Relaxed point defects in Li6CdGe3Te2Se4S4 (C2)

Each is one defect in a periodic cell, named by the atoms that it adds and removes. Nearby atoms may have rearranged, and its site needn't be the most stable one. Unless it was free, the lattice is the bulk crystal's, which may come from another functional.

One interstitial Li atom (Cd6Ge18Li37S24Se24Te12, charge +1), relaxed in r2SCAN:
121
Lattice="12.6283 5.8855 0.0221 -6.2918 2.9427 -12.8301 -6.3142 14.7137 -0.0111" pbc="T T T"
Ge -6.285 8.59 -12.828
Ge -6.287 14.474 -12.803
Ge 0.027 17.419 -12.817
Ge -6.298 20.375 -12.828
Se -1.861 10.339 -12.185
Se -8.178 13.275 -12.205
Se 4.452 13.282 -12.2
Se -1.86 16.22 -12.205
Se -8.18 19.175 -12.206
Se -1.85 22.099 -12.208
Li 2.784 9.105 -11.451
Li -3.555 12.073 -11.455
Li -3.537 6.196 -11.431
Li -9.847 15.023 -11.445
Li 2.803 15.031 -11.431
Li -3.535 17.953 -11.442
Te -5.653 4.359 -10.864
Te -5.681 10.249 -10.861
Te 0.634 13.22 -10.903
Te -5.672 16.139 -10.856
Te 0.648 19.084 -10.861
Te 0.639 7.309 -10.844
Li -1.482 9.012 -10.086
Li -7.792 11.953 -10.102
Li 4.89 11.965 -10.12
Li -1.493 14.91 -10.109
Li -7.791 17.851 -10.109
Li -1.465 20.789 -10.107
S 3.141 10.429 -9.474
S -3.222 13.372 -9.465
S -9.515 16.306 -9.453
S -3.199 19.247 -9.46
S -3.213 7.481 -9.433
S 3.102 16.297 -9.423
Ge 1.368 11.604 -8.995
Ge 1.331 5.677 -8.898
Ge -5.004 8.631 -8.9
Ge 7.647 8.633 -8.872
Ge -5.002 14.527 -8.894
Ge 1.335 17.487 -8.895
S -0.474 4.487 -8.357
S 5.841 7.427 -8.357
S -6.797 13.314 -8.37
S -0.496 16.294 -8.402
S -0.443 10.398 -8.335
S 5.824 13.312 -8.348
Li -2.559 11.721 -7.889
Li -2.44 5.845 -7.829
Li 3.906 8.806 -7.83
Li -8.742 14.693 -7.831
Li 3.895 14.7 -7.793
Li -2.447 17.647 -7.823
Se -4.288 4.21 -7.16
Se 2.069 7.137 -7.17
Se -4.335 10.09 -7.153
Se 1.976 13.039 -7.156
Se -4.291 15.991 -7.169
Se 2.027 18.934 -7.153
Cd 0.01 8.587 -6.411
Cd -6.328 11.707 -6.413
Li 0.009 11.701 -6.411
Cd 6.345 11.693 -6.407
Cd 0.012 14.811 -6.407
Cd -6.303 17.577 -6.417
Cd 0.017 20.528 -6.419
Se 4.342 10.086 -5.669
Se -1.958 13.043 -5.665
Se -8.307 15.988 -5.676
Se -1.992 18.934 -5.667
Se -2.046 7.136 -5.646
Se 4.309 15.987 -5.646
Li 2.462 5.847 -4.986
Li -3.883 8.806 -4.993
Li 8.773 8.795 -4.984
Li -3.874 14.705 -5.02
Li 2.474 17.652 -4.992
Li 2.574 11.722 -4.931
S 0.5 4.489 -4.458
S 6.82 7.424 -4.455
S 0.462 10.398 -4.486
S -5.803 13.317 -4.471
S 6.811 13.303 -4.446
S 0.522 16.296 -4.413
Ge -1.309 5.674 -3.918
Ge 5.02 8.624 -3.929
Ge -7.606 14.527 -3.946
Ge 5.02 14.522 -3.921
Ge -1.307 17.489 -3.92
Ge -1.349 11.605 -3.83
S -3.092 4.522 -3.375
S 3.231 7.477 -3.378
S 3.234 13.374 -3.357
S -3.077 16.305 -3.393
S 3.242 19.255 -3.372
S -3.118 10.426 -3.347
Li 1.498 3.13 -2.718
Li 7.818 6.072 -2.716
Li 1.496 9.008 -2.736
Li -4.86 11.973 -2.705
Li 7.806 11.951 -2.705
Li 1.515 14.917 -2.699
Te -0.608 1.421 -1.969
Te -0.617 7.301 -1.967
Te 5.69 10.242 -1.968
Te 5.687 16.129 -1.95
Te 5.697 4.38 -1.948
Te -0.612 13.217 -1.918
Li 3.556 6.195 -1.374
Li -2.757 9.107 -1.368
Li 9.883 9.115 -1.371
Li 3.567 12.071 -1.375
Li -2.776 15.043 -1.381
Li 3.56 17.962 -1.385
Se 1.892 4.452 -0.617
Se 8.197 7.388 -0.612
Se 1.878 10.337 -0.64
Se -4.421 13.286 -0.626
Se 8.195 13.265 -0.606
Se 1.882 16.234 -0.606
Ge 6.308 8.589 -0.013
Ge 6.32 20.368 0.009

Li in place of one Cd atom (Cd5Ge18Li37S24Se24Te12, charge -1), relaxed in r2SCAN:
120
Lattice="12.6283 5.8855 0.0221 -6.2918 2.9427 -12.8301 -6.3142 14.7137 -0.0111" pbc="T T T"
Ge -6.293 8.588 -12.82
Ge -6.29 20.368 -12.828
Ge 0.035 23.317 -12.808
Se -1.862 10.327 -12.195
Se -8.177 13.271 -12.22
Se 4.456 13.264 -12.179
Se -1.862 16.217 -12.204
Se -8.177 19.167 -12.21
Se -1.853 22.108 -12.201
Li -9.856 15.006 -11.452
Li -3.555 6.18 -11.422
Li 2.788 9.133 -11.418
Li -3.546 12.056 -11.439
Li 2.773 15.002 -11.428
Li -3.535 17.951 -11.438
Te -5.669 10.241 -10.856
Te -5.674 16.126 -10.867
Te 0.648 19.064 -10.851
Te -5.666 4.341 -10.839
Te 0.647 7.302 -10.848
Te 0.641 13.178 -10.849
Li -1.474 9.014 -10.092
Li -7.775 11.946 -10.118
Li -1.461 14.896 -10.106
Li -7.794 17.837 -10.106
Li -1.464 20.785 -10.101
Li 4.88 11.984 -10.037
S -3.207 13.364 -9.451
S -9.511 16.281 -9.466
S -3.205 7.483 -9.443
S 3.119 10.425 -9.431
S 3.115 16.295 -9.432
S -3.207 19.244 -9.447
Ge 1.328 5.692 -8.876
Ge -5.015 8.605 -8.881
Ge 1.338 11.579 -8.875
Ge -4.992 14.515 -8.894
Ge 1.337 17.458 -8.877
Ge 7.675 8.636 -8.83
S -0.485 4.492 -8.364
S 5.854 7.412 -8.363
S -0.47 10.369 -8.357
S -6.791 13.306 -8.37
S -0.473 16.252 -8.361
S 5.874 13.287 -8.292
Li -2.492 5.821 -7.821
Li 3.938 8.834 -7.771
Li -2.429 11.739 -7.826
Li -8.741 14.685 -7.831
Li 3.949 14.672 -7.807
Li -2.428 17.624 -7.825
Se -4.366 4.238 -7.166
Se 2.043 7.166 -7.16
Se -4.29 10.108 -7.182
Se -4.306 15.993 -7.168
Se 2.044 13.045 -7.146
Se 2.025 18.925 -7.146
Cd 0.021 8.743 -6.407
Cd -6.303 11.668 -6.421
Li 6.328 11.741 -6.399
Cd 0.027 14.626 -6.411
Cd -6.33 17.581 -6.426
Cd 0.015 20.536 -6.412
Se -2.007 7.163 -5.671
Se -2 13.048 -5.666
Se -8.334 15.994 -5.67
Se -1.999 18.927 -5.671
Se 4.395 10.122 -5.65
Se 4.315 15.991 -5.639
Li 2.446 5.857 -4.997
Li -3.919 8.785 -5.017
Li 8.714 8.833 -5.022
Li 2.52 11.702 -4.995
Li -3.864 14.688 -5.008
Li 2.462 17.625 -4.987
S 0.493 4.481 -4.462
S 0.51 10.373 -4.46
S -5.814 13.311 -4.476
S 6.783 13.287 -4.506
S 0.503 16.252 -4.456
S 6.8 7.408 -4.435
Ge 4.979 8.632 -3.966
Ge -7.615 14.523 -3.951
Ge -1.315 5.69 -3.945
Ge -1.302 11.568 -3.945
Ge 5.043 14.49 -3.939
Ge -1.301 17.465 -3.941
S -3.095 4.537 -3.384
S 3.223 7.45 -3.363
S -3.088 10.414 -3.396
S 3.234 13.367 -3.376
S -3.082 16.306 -3.383
S 3.235 19.248 -3.366
Li 7.772 11.981 -2.76
Li 1.488 3.129 -2.72
Li 7.811 6.077 -2.705
Li 1.498 9 -2.726
Li -4.831 11.948 -2.728
Li 1.507 14.896 -2.718
Te -0.616 1.411 -1.967
Te 5.695 4.359 -1.956
Te -0.621 7.293 -1.968
Te 5.696 10.219 -1.978
Te -0.616 13.184 -1.973
Te 5.692 16.122 -1.962
Li 3.56 6.177 -1.375
Li -2.758 9.116 -1.404
Li 9.87 9.13 -1.371
Li 3.585 12.06 -1.398
Li -2.75 15.009 -1.39
Li 3.579 17.95 -1.378
Se 1.883 4.443 -0.618
Se 8.196 7.389 -0.6
Se 1.893 10.333 -0.625
Se -4.426 13.275 -0.634
Se 8.196 13.263 -0.619
Se 1.887 16.222 -0.616
Ge 6.307 8.598 0.004
Ge 0.004 11.528 -0.006
Ge 6.318 14.475 0.003
